Relaxed structures from a DFT study of interstitial H in amorphous In-Zn oxide (In:Zn = 1:2)

They can include metastable forms and reference structures, such as a clean host or a free molecule. Learned potentials proposed many of the starting structures, and made any amorphous part.

A periodic cell (HIn24O84Zn48, charge +1), relaxed in r2SCAN:
157
Lattice="12.443 0 0 0 12.443 0 0 0 12.443" pbc="T T T"
O 11.541 11.475 0.012
O 8.81 5.997 0.097
O 1.516 6.512 0.144
O 8.949 9.571 0.217
O 3.73 10.777 0.292
Zn 7.634 1.82 0.551
In 3.758 6.125 0.56
In 11.056 9.481 0.604
In 4.41 0.349 0.653
O 2.136 0.319 1.039
O 4.867 2.354 1.145
O 4.074 8.209 1.055
O 8.477 0.091 1.317
Zn 0.697 1.615 1.265
O 11.118 1.979 1.254
O 0.729 9.618 1.38
O 11.26 7.536 1.491
Zn 6.038 7.852 1.467
O 6.526 10.388 1.451
O 5.772 5.804 1.565
O 0.774 3.683 1.679
Zn 3.242 3.225 1.783
In 7.854 5.189 1.906
In 1.006 7.578 1.869
In 10.496 12.431 1.876
O 7.619 3.024 2.111
In 8.336 9.628 2.303
In 4.043 10.016 2.321
Zn 11.34 3.603 2.373
O 7.801 7.626 2.388
O 3.285 5.133 2.461
O 10.359 10.29 2.561
O 9.83 4.846 2.742
Zn 6.744 11.915 2.67
O 4.557 12.089 2.729
O 0.03 0.088 2.829
Zn 5.795 2.556 2.861
Zn 10.653 6.579 3.035
Zn 2.543 0.172 3.057
Zn 0.543 10.629 3.067
O 2.55 2.086 3.24
Zn 1.508 4.767 3.18
O 0.123 6.134 3.293
O 2.367 7.713 3.495
Zn 8.352 1.845 3.64
In 5.05 5.479 3.578
O 5.136 8.911 3.691
O 6.57 1.009 3.811
O 2.417 10.791 3.801
O 9.891 0.642 3.971
O 7.177 5.377 4.038
O 7.766 10.723 4.026
O 11.446 3.17 4.294
Zn 7.986 7.127 4.314
O 5.014 3.523 4.438
O 0.027 9.275 4.389
Zn 10.576 9.428 4.385
In 11.937 1.107 4.584
Zn 9.594 4.103 4.568
O 9.958 7.526 4.565
Zn 4.975 0.332 4.741
In 0.764 7.37 4.855
In 3.699 8.244 5.041
Zn 6.328 9.752 5.01
O 1.863 4.699 5.111
Zn 8.958 11.796 5.142
In 2.926 2.769 5.166
O 8.269 2.915 5.28
O 4.656 6.358 5.484
Zn 6.651 4 5.634
Zn 1.383 10.295 5.618
O 7.309 8.21 5.732
O 0.134 11.838 5.787
O 0.876 2.104 5.911
O 5.57 11.328 5.895
In 12.37 4.167 5.976
O 9.986 10.318 5.999
O 3.673 0.992 6.051
O 10.263 4.819 6.228
Zn 10.507 6.745 6.316
O 1.913 8.462 6.289
Zn 3.294 5.393 6.477
O 0.018 6.336 6.502
O 4.689 8.896 6.738
Zn 6.209 7.005 6.777
Zn 8.643 9.123 6.806
O 8.579 0.097 6.976
Zn 8.095 1.951 6.966
Zn 11.21 11.286 7.146
In 1.319 0.506 7.239
O 3.215 3.614 7.166
O 7.267 5.29 7.204
Zn 6.794 11.903 7.285
O 6.283 2.705 7.362
In 4.241 10.806 7.487
O 2.157 11.024 7.582
Zn 9.108 4.463 7.736
O 9.623 7.687 7.704
Zn 1.295 7.268 7.77
In 4.393 1.965 7.94
O 7.584 10.232 8.046
O 12.27 3.688 8.078
O 3.041 6.438 8.126
O 11.818 0.391 8.236
O 9.203 2.614 8.449
Zn 4.202 7.957 8.431
O 5.271 0.036 8.462
Zn 11.133 2.164 8.53
Zn 1.759 3.416 8.518
O 2.368 1.573 8.712
Zn 6.29 4.179 8.668
O 6.13 7.518 8.765
Zn 8.968 11.339 8.754
Zn 8.149 6.666 8.851
O 10.807 10.454 9.002
O 0.073 7.26 9.261
O 9.795 5.367 9.401
O 3.961 9.669 9.363
In 11.868 5.219 9.517
In 10.582 8.4 9.463
Zn 2.068 10.341 9.48
O 4.593 3.659 9.626
Zn 6.911 9.204 9.554
Zn 3.375 5.293 9.754
O 1.482 4.705 9.996
O 7.124 5.229 10.037
O 8.573 8.177 10.101
Zn 8.975 1.673 10.178
In 11.404 12.074 10.387
Zn 5.481 12.315 10.379
O 11.099 1.758 10.514
O 1.133 11.807 10.481
O 9.008 12.2 10.463
Zn 2.145 1.033 10.572
Zn 5.927 6.554 10.627
O 6.167 10.511 10.791
O 4.028 6.7 10.949
Zn 8.694 4.737 11.005
O 3.981 1.016 11.092
Zn 0.875 7.72 11.09
O 1.978 9.265 11.122
H 0.108 2.072 11.15
Zn 4.426 2.912 11.436
O 11.341 8.106 11.412
In 4.394 9.143 11.492
O 0.969 2.217 11.636
O 8.676 2.892 11.663
O 11.493 4.722 11.665
O 6.287 7.972 11.907
O 6.417 0.555 12.049
Zn 8.241 7.846 11.986
Zn 10.613 2.884 12.075
In 1.143 4.372 12.113
In 7.672 11.25 12.134
O 3.222 4.126 12.36
Zn 10.76 6.398 12.437
In 1.543 10.983 12.423

A periodic cell (HIn24O84Zn48, charge +1), relaxed in HSE06:
157
Lattice="12.443 0 0 0 12.443 0 0 0 12.443" pbc="T T T"
O 11.544 11.465 0.005
O 8.807 5.997 0.113
O 1.519 6.519 0.146
O 8.962 9.582 0.209
O 3.716 10.772 0.307
Zn 7.658 1.817 0.548
In 3.765 6.137 0.565
In 11.055 9.482 0.595
In 4.407 0.337 0.657
O 2.122 0.312 1.027
O 4.84 2.338 1.149
O 4.073 8.218 1.054
Zn 0.693 1.621 1.246
O 8.507 0.098 1.302
O 11.124 1.983 1.255
O 0.726 9.616 1.37
O 6.563 10.392 1.43
O 11.268 7.542 1.482
Zn 6.037 7.876 1.475
O 5.779 5.823 1.578
O 0.786 3.693 1.674
Zn 3.236 3.24 1.785
In 7.854 5.189 1.918
In 1.003 7.582 1.855
In 10.502 12.436 1.878
O 7.612 3.035 2.104
In 8.35 9.648 2.287
In 3.957 10.002 2.342
Zn 11.352 3.596 2.386
O 7.806 7.659 2.387
O 3.296 5.152 2.461
O 10.366 10.293 2.553
O 9.833 4.845 2.747
Zn 6.713 11.89 2.67
O 4.544 12.063 2.72
O 0.016 0.096 2.836
Zn 5.793 2.549 2.849
Zn 2.534 0.185 3.033
Zn 10.661 6.579 3.025
Zn 0.515 10.628 3.055
O 2.551 2.094 3.248
Zn 1.52 4.785 3.182
O 0.142 6.158 3.284
O 2.355 7.76 3.483
Zn 8.339 1.834 3.637
In 5.061 5.47 3.574
O 5.095 8.937 3.695
O 6.561 0.998 3.792
O 2.389 10.804 3.779
O 9.896 0.643 3.975
O 7.18 5.391 4.029
O 7.769 10.716 4.018
O 11.456 3.164 4.304
Zn 7.989 7.146 4.302
O 5.021 3.53 4.426
O 0.014 9.293 4.4
Zn 10.563 9.427 4.389
In 11.935 1.104 4.588
Zn 9.605 4.101 4.578
O 9.965 7.521 4.561
Zn 4.984 0.319 4.747
In 0.758 7.403 4.836
Zn 6.322 9.751 4.993
O 1.859 4.675 5.113
In 3.699 8.224 5.05
Zn 8.953 11.794 5.142
In 2.916 2.76 5.168
O 8.27 2.913 5.271
O 4.65 6.351 5.469
Zn 6.655 3.994 5.633
Zn 1.388 10.306 5.604
O 7.304 8.216 5.73
O 0.135 11.845 5.795
O 0.867 2.089 5.919
O 5.557 11.311 5.907
O 3.689 1.01 6.039
In 12.376 4.165 5.976
O 9.977 10.32 6.004
O 10.281 4.814 6.233
Zn 10.512 6.742 6.314
O 1.912 8.465 6.272
Zn 3.294 5.385 6.478
O 0.027 6.342 6.461
O 4.667 8.885 6.749
Zn 6.217 7.005 6.778
Zn 8.641 9.115 6.817
O 8.552 0.091 6.975
Zn 8.095 1.949 6.963
Zn 11.221 11.268 7.149
O 3.219 3.603 7.159
O 7.272 5.284 7.213
In 1.306 0.502 7.251
Zn 6.781 11.878 7.299
O 6.28 2.695 7.371
In 4.239 10.788 7.498
O 2.17 11.035 7.581
Zn 9.126 4.456 7.741
O 9.633 7.682 7.71
Zn 1.283 7.249 7.752
In 4.391 1.956 7.923
O 12.277 3.699 8.075
O 3.032 6.434 8.124
O 7.593 10.225 8.064
O 11.819 0.379 8.242
O 9.218 2.601 8.437
Zn 4.2 7.951 8.447
O 5.253 0.027 8.463
Zn 11.149 2.161 8.53
Zn 1.766 3.412 8.517
O 2.37 1.566 8.703
Zn 6.282 4.17 8.676
O 6.128 7.513 8.766
Zn 8.974 11.343 8.755
Zn 8.149 6.65 8.863
O 10.808 10.444 9.01
O 0.059 7.246 9.253
O 9.806 5.352 9.408
O 3.962 9.667 9.382
In 11.872 5.213 9.526
In 10.575 8.396 9.465
Zn 2.077 10.355 9.489
O 4.583 3.65 9.625
Zn 6.917 9.196 9.567
Zn 3.369 5.293 9.767
O 1.477 4.7 10
O 7.119 5.223 10.046
O 8.578 8.159 10.106
Zn 8.996 1.677 10.174
In 11.403 12.068 10.39
Zn 5.478 12.314 10.385
O 11.117 1.746 10.511
O 1.128 11.81 10.489
O 9.016 12.203 10.462
Zn 2.147 1.032 10.569
Zn 5.931 6.562 10.631
O 6.176 10.516 10.8
Zn 8.686 4.74 11.016
O 4.035 6.69 10.961
O 3.978 1.006 11.107
H 0.121 2.079 11.145
Zn 0.871 7.728 11.084
O 1.968 9.274 11.125
Zn 4.414 2.907 11.441
O 11.337 8.111 11.404
In 4.41 9.163 11.512
O 0.974 2.232 11.629
O 8.696 2.891 11.658
O 11.509 4.726 11.665
O 6.283 7.984 11.907
Zn 8.238 7.856 11.996
O 6.413 0.55 12.068
Zn 10.631 2.879 12.067
In 1.153 4.384 12.116
In 7.678 11.261 12.139
O 3.225 4.146 12.361
Zn 10.757 6.402 12.431
In 1.536 10.979 12.418

A periodic cell (In24O84Zn48), relaxed in r2SCAN:
156
Lattice="12.443 0 0 0 12.443 0 0 0 12.443" pbc="T T T"
O 11.521 11.469 0.004
O 8.815 5.99 0.094
O 1.517 6.512 0.151
O 8.921 9.574 0.226
O 3.75 10.772 0.281
Zn 7.706 1.819 0.527
In 3.746 6.131 0.561
In 11.038 9.483 0.606
In 4.371 0.373 0.654
O 2.144 0.274 1.085
O 4.109 8.2 1.054
Zn 0.708 1.614 1.209
O 4.819 2.37 1.164
O 8.454 0.069 1.34
O 11.104 1.965 1.28
Zn 6.064 7.799 1.431
O 0.716 9.61 1.377
O 11.247 7.529 1.486
O 6.484 10.392 1.471
O 5.783 5.778 1.555
O 0.777 3.731 1.727
Zn 3.19 3.236 1.789
In 7.862 5.16 1.893
In 0.99 7.573 1.877
In 10.496 12.428 1.875
O 7.607 3.009 2.111
In 8.31 9.636 2.305
In 4.179 10.036 2.284
Zn 11.335 3.59 2.362
O 7.806 7.626 2.383
O 3.289 5.141 2.469
O 10.337 10.283 2.559
O 9.826 4.841 2.745
Zn 6.767 11.954 2.666
O 4.574 12.11 2.738
O 0.024 0.058 2.832
Zn 5.779 2.548 2.853
Zn 10.634 6.581 3.033
Zn 2.552 0.153 3.085
Zn 0.583 10.621 3.071
Zn 1.505 4.805 3.2
O 2.556 2.068 3.261
O 0.098 6.152 3.32
O 2.354 7.683 3.505
Zn 8.354 1.851 3.64
In 5.056 5.477 3.575
O 5.156 8.901 3.707
O 6.567 1.027 3.838
O 2.448 10.773 3.831
O 9.887 0.641 3.975
O 7.179 5.373 4.031
O 7.753 10.73 4.031
O 11.433 3.166 4.301
Zn 7.981 7.126 4.306
O 5.011 3.524 4.444
O 0.026 9.279 4.39
Zn 10.575 9.435 4.373
In 11.95 1.108 4.568
Zn 9.59 4.101 4.567
O 9.951 7.534 4.567
Zn 4.973 0.34 4.759
In 0.754 7.379 4.873
In 3.691 8.253 5.025
Zn 6.326 9.754 5.039
O 1.861 4.712 5.125
Zn 8.95 11.8 5.146
In 2.927 2.772 5.174
O 8.262 2.918 5.281
O 4.657 6.363 5.48
Zn 6.638 3.99 5.639
Zn 1.402 10.305 5.617
O 7.317 8.205 5.736
O 0.156 11.844 5.763
O 0.88 2.116 5.906
O 5.581 11.342 5.912
In 12.364 4.168 5.976
O 9.988 10.32 5.997
O 3.658 0.988 6.077
O 10.257 4.831 6.22
Zn 10.504 6.752 6.316
O 1.916 8.466 6.295
Zn 3.298 5.395 6.477
O 0.014 6.338 6.521
O 4.696 8.903 6.722
Zn 6.219 6.991 6.776
Zn 8.645 9.127 6.812
O 8.574 0.091 6.981
Zn 8.074 1.944 6.962
Zn 11.213 11.302 7.121
In 1.344 0.515 7.229
O 3.21 3.614 7.172
O 7.256 5.277 7.2
Zn 6.789 11.914 7.324
O 6.261 2.693 7.365
In 4.24 10.809 7.485
O 2.16 11.026 7.58
Zn 9.107 4.462 7.732
O 9.632 7.697 7.709
Zn 1.306 7.269 7.78
In 4.371 1.969 7.982
O 7.572 10.222 8.047
O 12.248 3.682 8.072
O 3.053 6.442 8.123
O 11.845 0.381 8.183
O 9.166 2.622 8.432
Zn 4.22 7.956 8.414
O 5.258 0.036 8.484
Zn 11.102 2.14 8.483
Zn 1.737 3.411 8.517
O 2.344 1.577 8.748
Zn 6.312 4.163 8.68
O 6.144 7.505 8.766
Zn 8.959 11.327 8.775
Zn 8.17 6.657 8.882
O 10.801 10.469 9.01
O 0.08 7.273 9.267
O 3.954 9.66 9.345
O 9.801 5.375 9.391
In 11.877 5.222 9.511
In 10.592 8.41 9.466
Zn 2.087 10.372 9.492
O 4.607 3.66 9.632
Zn 6.906 9.203 9.567
Zn 3.383 5.295 9.757
O 1.497 4.718 9.972
O 7.159 5.205 10.056
O 8.582 8.193 10.102
Zn 8.936 1.648 10.19
O 10.946 1.632 10.378
In 11.463 12.065 10.371
Zn 5.422 12.323 10.411
O 1.163 11.82 10.501
O 8.853 12.164 10.476
Zn 5.942 6.524 10.626
Zn 1.979 1.196 10.664
O 6.118 10.501 10.797
O 4.043 6.716 10.942
Zn 8.75 4.673 11.021
O 3.9 1.026 11.096
Zn 0.877 7.718 11.102
O 1.992 9.259 11.125
Zn 4.402 2.902 11.442
O 11.34 8.115 11.415
In 4.389 9.124 11.478
O 11.51 4.741 11.629
O 8.794 2.865 11.699
O 0.854 2.272 11.771
Zn 10.951 2.726 11.941
O 6.308 7.96 11.886
Zn 8.263 7.834 11.985
O 6.379 0.569 12.077
In 1.15 4.33 12.103
In 7.637 11.254 12.121
O 3.242 4.162 12.349
Zn 10.769 6.379 12.434
In 1.564 10.972 12.432

A periodic cell (In24O84Zn48), relaxed in HSE06:
156
Lattice="12.443 0 0 0 12.443 0 0 0 12.443" pbc="T T T"
In 1.622 10.934 0.004
O 11.455 11.474 0.011
O 8.82 5.985 0.107
O 1.513 6.521 0.17
O 8.909 9.58 0.22
O 3.795 10.764 0.238
Zn 7.702 1.819 0.521
In 3.728 6.132 0.558
In 11.025 9.496 0.606
In 4.358 0.39 0.659
O 4.176 8.183 1.016
O 2.152 0.228 1.106
Zn 0.703 1.574 1.22
O 4.802 2.375 1.167
O 8.452 0.068 1.338
O 11.101 1.965 1.295
Zn 6.116 7.693 1.34
O 0.706 9.626 1.373
O 5.801 5.727 1.548
O 11.245 7.545 1.479
O 6.505 10.41 1.457
O 0.805 3.733 1.744
Zn 3.177 3.249 1.801
In 7.877 5.13 1.905
In 0.968 7.592 1.874
In 10.486 12.427 1.88
O 7.608 3.004 2.11
In 4.411 10.029 2.165
In 8.303 9.635 2.293
Zn 11.364 3.578 2.386
O 7.804 7.64 2.369
O 3.306 5.166 2.467
O 10.308 10.283 2.55
Zn 6.822 11.988 2.656
O 4.59 12.082 2.711
O 12.44 0.068 2.834
Zn 5.772 2.559 2.847
O 9.834 4.835 2.753
Zn 10.632 6.583 3.024
Zn 2.597 0.131 3.111
Zn 0.621 10.636 3.08
Zn 1.521 4.852 3.204
O 2.595 2.052 3.272
O 0.096 6.176 3.318
O 2.32 7.694 3.496
Zn 8.349 1.857 3.648
In 5.065 5.485 3.575
O 5.139 8.923 3.714
O 6.558 1.042 3.831
O 9.876 0.638 3.981
O 7.178 5.389 4.018
O 7.743 10.726 4.015
O 2.399 10.839 3.963
O 11.44 3.151 4.321
Zn 7.975 7.144 4.292
O 5.015 3.548 4.441
O 0.003 9.301 4.387
Zn 10.559 9.447 4.371
In 11.938 1.095 4.574
Zn 9.608 4.101 4.582
O 9.946 7.535 4.559
Zn 5.002 0.341 4.777
In 0.727 7.422 4.862
In 3.651 8.298 4.989
Zn 6.31 9.757 5.05
O 1.856 4.679 5.123
In 2.915 2.759 5.179
Zn 8.934 11.793 5.152
O 8.27 2.923 5.285
O 4.631 6.397 5.453
Zn 6.64 3.978 5.637
Zn 1.379 10.342 5.641
O 7.309 8.206 5.735
O 0.099 11.867 5.804
O 0.875 2.099 5.912
O 5.592 11.352 5.934
In 12.372 4.162 5.978
O 9.968 10.318 6.003
O 3.688 1.01 6.077
O 10.279 4.826 6.228
Zn 10.509 6.748 6.305
O 1.888 8.48 6.288
Zn 3.292 5.398 6.457
O 0.023 6.337 6.485
Zn 6.221 6.965 6.746
O 4.644 8.95 6.684
Zn 8.642 9.111 6.82
O 8.554 0.085 6.99
Zn 8.079 1.941 6.966
Zn 11.188 11.297 7.147
O 3.212 3.615 7.166
O 7.266 5.267 7.197
In 1.299 0.525 7.257
O 6.259 2.678 7.375
Zn 6.781 11.895 7.366
In 4.213 10.837 7.468
O 2.147 11.06 7.598
Zn 9.13 4.45 7.735
O 9.652 7.691 7.708
Zn 1.29 7.26 7.761
In 4.364 1.969 7.969
O 12.253 3.687 8.075
O 3.044 6.449 8.108
O 7.583 10.21 8.063
O 11.836 0.372 8.231
O 9.177 2.614 8.431
Zn 4.213 7.976 8.356
O 5.232 0.036 8.496
Zn 11.111 2.143 8.515
Zn 1.745 3.413 8.515
O 2.338 1.576 8.748
Zn 6.308 4.152 8.676
O 6.125 7.498 8.731
Zn 8.959 11.316 8.796
Zn 8.179 6.642 8.871
O 10.798 10.464 9.038
O 0.071 7.258 9.267
O 3.95 9.664 9.328
O 9.819 5.362 9.395
In 11.885 5.214 9.524
In 10.596 8.403 9.463
Zn 2.094 10.386 9.505
O 4.596 3.667 9.627
Zn 6.907 9.18 9.565
Zn 3.367 5.311 9.75
O 1.491 4.709 9.985
O 7.166 5.201 10.039
O 8.596 8.174 10.083
Zn 8.941 1.653 10.193
O 10.947 1.619 10.405
In 11.465 12.061 10.399
Zn 5.402 12.304 10.424
O 1.156 11.799 10.549
O 8.819 12.175 10.477
Zn 5.932 6.515 10.581
Zn 1.975 1.18 10.669
O 6.126 10.49 10.794
O 4.044 6.71 10.949
Zn 8.743 4.68 11.025
O 3.894 1.03 11.111
Zn 0.873 7.721 11.105
O 2.015 9.245 11.127
Zn 4.383 2.913 11.437
O 11.338 8.13 11.412
In 4.397 9.099 11.435
O 11.526 4.742 11.636
O 8.789 2.869 11.698
O 0.873 2.261 11.799
O 6.332 7.949 11.826
Zn 10.938 2.722 11.961
Zn 8.286 7.835 11.964
O 6.365 0.556 12.095
In 1.149 4.314 12.117
In 7.639 11.263 12.105
O 3.232 4.176 12.353
Zn 10.774 6.383 12.432

A periodic cell (HIn24O84Zn48, charge -1), relaxed in r2SCAN:
157
Lattice="12.443 0 0 0 12.443 0 0 0 12.443" pbc="T T T"
O 8.839 5.989 0.092
O 1.509 6.465 0.177
O 8.925 9.576 0.228
O 3.806 10.778 0.29
Zn 7.698 1.812 0.526
In 3.734 6.128 0.574
In 11.05 9.51 0.605
In 4.392 0.388 0.653
O 2.174 0.259 1.073
O 4.131 8.195 1.058
Zn 0.697 1.568 1.199
O 4.859 2.374 1.177
O 8.445 0.066 1.342
O 11.08 1.973 1.273
Zn 6.079 7.803 1.421
O 0.713 9.64 1.373
O 11.259 7.54 1.484
O 6.503 10.377 1.48
O 5.794 5.78 1.563
O 0.773 3.699 1.728
Zn 3.223 3.228 1.789
In 7.877 5.177 1.898
In 1.004 7.601 1.868
In 10.488 12.436 1.863
O 7.636 3.021 2.107
In 8.329 9.63 2.311
In 4.204 10.043 2.286
Zn 11.332 3.591 2.352
O 7.825 7.618 2.382
O 3.303 5.127 2.478
O 10.351 10.296 2.562
O 9.841 4.86 2.748
Zn 6.794 11.96 2.67
O 4.626 12.124 2.74
O 0.029 0.096 2.796
Zn 5.812 2.552 2.861
Zn 10.663 6.596 3.037
Zn 2.604 0.176 3.073
Zn 0.595 10.659 3.06
Zn 1.504 4.808 3.173
O 2.583 2.082 3.26
O 0.121 6.17 3.322
O 2.402 7.69 3.456
Zn 8.385 1.879 3.642
In 5.067 5.49 3.582
O 5.205 8.914 3.703
O 6.613 1.04 3.849
O 2.478 10.793 3.764
O 9.902 0.657 3.968
O 7.195 5.387 4.039
O 7.783 10.735 4.032
O 11.452 3.193 4.302
Zn 8.012 7.131 4.312
O 5.042 3.539 4.438
O 0.073 9.291 4.373
Zn 10.624 9.444 4.38
In 11.967 1.134 4.551
Zn 9.622 4.128 4.575
O 9.977 7.549 4.568
Zn 5.015 0.361 4.765
In 0.824 7.387 4.868
In 3.749 8.254 5.008
O 1.865 4.752 5.112
Zn 6.363 9.765 5.056
Zn 8.986 11.802 5.144
In 2.965 2.831 5.16
O 8.289 2.95 5.286
O 4.659 6.35 5.496
Zn 6.66 4.025 5.644
Zn 1.481 10.347 5.587
O 7.357 8.21 5.738
O 0.138 11.868 5.716
O 0.917 2.145 5.879
O 5.601 11.349 5.911
O 3.725 1.072 6.045
In 12.392 4.208 5.984
O 10.018 10.32 6.004
O 10.296 4.863 6.224
O 2.019 8.485 6.209
Zn 10.565 6.79 6.322
Zn 3.226 5.473 6.518
O 0.063 6.415 6.549
O 4.782 8.88 6.726
Zn 6.222 7.038 6.791
Zn 8.678 9.129 6.826
Zn 8.075 1.941 6.945
O 8.588 0.093 6.967
Zn 11.267 11.279 7.128
In 1.394 0.533 7.168
O 3.214 3.66 7.171
O 7.281 5.311 7.213
O 2.267 11.102 7.344
Zn 6.809 11.918 7.324
O 6.283 2.725 7.357
In 4.285 10.789 7.512
Zn 9.123 4.452 7.713
O 9.665 7.701 7.719
Zn 1.244 7.556 7.871
In 4.39 1.991 7.962
O 7.57 10.21 8.042
O 12.254 3.636 8.057
O 11.923 0.358 8.187
O 2.96 6.512 8.151
O 9.188 2.605 8.405
Zn 4.215 7.954 8.408
O 5.29 0.057 8.481
Zn 11.106 2.088 8.463
Zn 1.752 3.39 8.508
H 0.833 9.198 8.501
O 2.375 1.565 8.729
Zn 6.315 4.19 8.676
O 6.136 7.5 8.793
Zn 8.949 11.319 8.794
Zn 8.194 6.642 8.889
O 10.755 10.494 9.033
O 3.875 9.656 9.322
O 9.779 5.32 9.395
O 0.007 7.101 9.369
Zn 1.904 10.093 9.383
In 11.857 5.119 9.532
In 10.644 8.405 9.469
O 4.601 3.686 9.608
Zn 6.925 9.188 9.577
Zn 3.34 5.325 9.738
O 1.505 4.638 9.996
O 7.154 5.198 10.075
O 8.613 8.182 10.097
Zn 8.908 1.632 10.164
In 11.556 12.047 10.349
O 10.919 1.581 10.364
Zn 5.438 12.322 10.404
O 1.226 11.714 10.464
O 8.686 12.184 10.453
Zn 2 1.129 10.633
Zn 5.939 6.515 10.639
O 6.085 10.477 10.785
Zn 8.746 4.662 11.03
O 4.043 6.69 10.958
O 3.916 1.036 11.089
Zn 0.885 7.672 11.104
O 2.074 9.162 11.233
Zn 4.378 2.917 11.4
O 11.361 8.16 11.435
In 4.36 9.108 11.462
O 8.782 2.845 11.683
O 11.5 4.698 11.658
O 0.858 2.202 11.753
Zn 10.915 2.689 11.927
O 6.325 7.956 11.881
Zn 8.281 7.832 11.979
O 6.367 0.554 12.095
In 1.149 4.271 12.109
In 7.608 11.234 12.124
O 3.244 4.139 12.37
Zn 10.798 6.386 12.428
In 1.645 10.932 12.412
O 11.497 11.498 12.43

A periodic cell (HIn24O84Zn48, charge -1), relaxed in HSE06:
157
Lattice="12.443 0 0 0 12.443 0 0 0 12.443" pbc="T T T"
O 8.84 5.986 0.108
O 1.507 6.476 0.187
O 8.918 9.586 0.225
O 3.811 10.775 0.3
Zn 7.714 1.808 0.524
In 3.728 6.138 0.579
In 11.038 9.512 0.599
In 4.387 0.391 0.655
O 2.166 0.249 1.06
O 4.142 8.197 1.056
Zn 0.691 1.562 1.181
O 4.832 2.373 1.182
O 8.455 0.063 1.339
O 11.084 1.968 1.271
Zn 6.085 7.792 1.412
O 0.703 9.64 1.355
O 11.262 7.548 1.477
O 6.507 10.379 1.479
O 5.804 5.777 1.575
O 0.786 3.71 1.724
Zn 3.21 3.242 1.794
In 7.88 5.17 1.91
In 0.994 7.609 1.863
In 10.487 12.435 1.862
O 7.634 3.027 2.101
In 8.326 9.643 2.3
In 4.213 10.051 2.284
Zn 11.346 3.58 2.361
O 7.827 7.643 2.382
O 3.312 5.145 2.477
O 10.34 10.296 2.552
Zn 6.796 11.96 2.665
O 4.624 12.122 2.73
O 0.016 0.098 2.797
Zn 5.809 2.55 2.85
O 9.845 4.857 2.753
Zn 10.665 6.596 3.03
Zn 0.594 10.66 3.044
Zn 2.608 0.183 3.055
Zn 1.511 4.833 3.175
O 2.583 2.085 3.268
O 0.127 6.19 3.319
O 2.382 7.705 3.451
Zn 8.378 1.876 3.644
In 5.075 5.48 3.579
O 5.175 8.933 3.712
O 2.47 10.802 3.746
O 6.61 1.04 3.839
O 9.905 0.657 3.969
O 7.195 5.4 4.033
O 7.782 10.73 4.025
O 11.463 3.182 4.309
Zn 8.014 7.146 4.304
O 5.045 3.546 4.43
O 0.063 9.31 4.371
Zn 10.616 9.45 4.379
In 11.967 1.127 4.549
Zn 9.639 4.127 4.584
O 9.984 7.548 4.565
Zn 5.034 0.357 4.778
In 0.808 7.42 4.855
In 3.739 8.242 5.005
O 1.859 4.725 5.114
Zn 6.355 9.763 5.052
Zn 8.977 11.802 5.146
In 2.957 2.822 5.162
O 8.296 2.952 5.282
O 4.651 6.35 5.478
Zn 6.666 4.019 5.642
Zn 1.49 10.365 5.571
O 7.357 8.214 5.739
O 0.131 11.882 5.722
O 0.91 2.132 5.883
O 5.598 11.342 5.926
O 3.743 1.091 6.039
In 12.399 4.201 5.986
O 10.015 10.325 6.008
O 10.319 4.859 6.228
O 2.014 8.491 6.191
Zn 10.571 6.787 6.321
Zn 3.227 5.464 6.513
O 0.074 6.42 6.519
O 4.763 8.882 6.717
Zn 6.231 7.035 6.785
Zn 8.683 9.123 6.833
Zn 8.08 1.943 6.946
O 8.563 0.091 6.965
Zn 11.272 11.277 7.131
In 1.384 0.535 7.175
O 3.215 3.652 7.166
O 7.292 5.305 7.218
O 2.277 11.124 7.32
O 6.281 2.717 7.367
Zn 6.801 11.893 7.35
In 4.276 10.785 7.508
Zn 9.144 4.444 7.716
O 9.686 7.705 7.725
In 4.389 1.986 7.949
Zn 1.243 7.538 7.854
O 12.257 3.643 8.062
O 2.964 6.511 8.144
O 7.582 10.199 8.057
O 11.938 0.347 8.202
O 9.205 2.597 8.398
Zn 4.216 7.96 8.402
O 5.272 0.051 8.485
Zn 11.121 2.081 8.482
Zn 1.758 3.389 8.51
H 0.826 9.209 8.508
O 2.377 1.562 8.723
Zn 6.31 4.187 8.678
O 6.132 7.494 8.786
Zn 8.95 11.317 8.814
Zn 8.202 6.63 8.899
O 10.75 10.498 9.061
O 3.879 9.659 9.319
O 9.793 5.312 9.397
O 0 7.103 9.365
Zn 1.919 10.087 9.396
In 11.865 5.125 9.534
In 10.644 8.406 9.473
O 4.595 3.685 9.607
Zn 6.926 9.178 9.583
Zn 3.335 5.332 9.746
O 1.502 4.64 9.998
O 7.156 5.194 10.077
O 8.622 8.17 10.097
Zn 8.902 1.63 10.159
O 10.906 1.536 10.372
In 11.587 12.032 10.355
O 8.564 12.204 10.43
Zn 5.444 12.317 10.41
O 1.235 11.704 10.49
Zn 2.012 1.121 10.634
Zn 5.941 6.517 10.634
O 6.073 10.463 10.799
Zn 8.743 4.665 11.038
O 4.048 6.684 10.971
O 3.921 1.038 11.101
Zn 0.884 7.68 11.107
O 2.093 9.157 11.241
Zn 4.369 2.924 11.404
O 11.358 8.168 11.432
In 4.371 9.109 11.473
O 0.861 2.211 11.742
O 8.791 2.843 11.677
O 11.513 4.7 11.65
Zn 10.921 2.675 11.918
O 6.329 7.954 11.876
Zn 8.282 7.836 11.98
O 6.351 0.545 12.129
In 1.152 4.273 12.109
In 7.591 11.235 12.13
O 3.238 4.159 12.37
Zn 10.798 6.386 12.426
In 1.671 10.912 12.42
O 11.461 11.491 12.422
